Relaxed crystal structures

NaCu4Se3 (P4/mmm), relaxed in r2SCAN:
{"group": "P4/mmm", "cell": {"a": 3.869, "c": 9.752}, "sites": [["Na", "1a", 0, 0, 0], ["Cu", "4i", 0, 0.5, 0.3315], ["Se", "1b", 0, 0, 0.5], ["Se", "2h", 0.5, 0.5, 0.1829]]}
